Relaxed crystal structures

NbSeS (P63mc), relaxed in PBEsol:
{"group": "P6_3mc", "cell": {"a": 3.359, "c": 12.144}, "sites": [["Nb", "2a", 0, 0, 0.25], ["S", "2b", "1/3", "2/3", 0.1262], ["Se", "2b", "1/3", "2/3", 0.3919]]}

ZrNbS4 (P2/m), relaxed in r2SCAN:
{"group": "P2/m", "cell": {"a": 6.141, "b": 3.519, "c": 6.095, "beta": 90.32}, "sites": [["Zr", "1a", 0, 0, 0], ["Nb", "1e", 0.5, 0.5, 0], ["S", "2m", 0.3421, 0, 0.2428], ["S", "2n", 0.8243, 0.5, 0.2459]]}

NbS2 (R3m), relaxed in r2SCAN:
{"group": "R3m", "cell": {"a": 3.372, "c": 37.23}, "sites": [["Nb", "3a", 0, 0, 0.6667], ["Nb", "3a", 0, 0, 0.8326], ["S", "3a", 0, 0, 0.9589], ["S", "3a", 0, 0, 0.3744], ["S", "3a", 0, 0, 0.1244], ["S", "3a", 0, 0, 0.2076]]}

NbS2 (P63/mmc), relaxed in PBEsol:
{"group": "P6_3/mmc", "cell": {"a": 3.3, "c": 11.768}, "sites": [["Nb", "2b", 0, 0, 0.25], ["S", "4f", "1/3", "2/3", 0.1177]]}
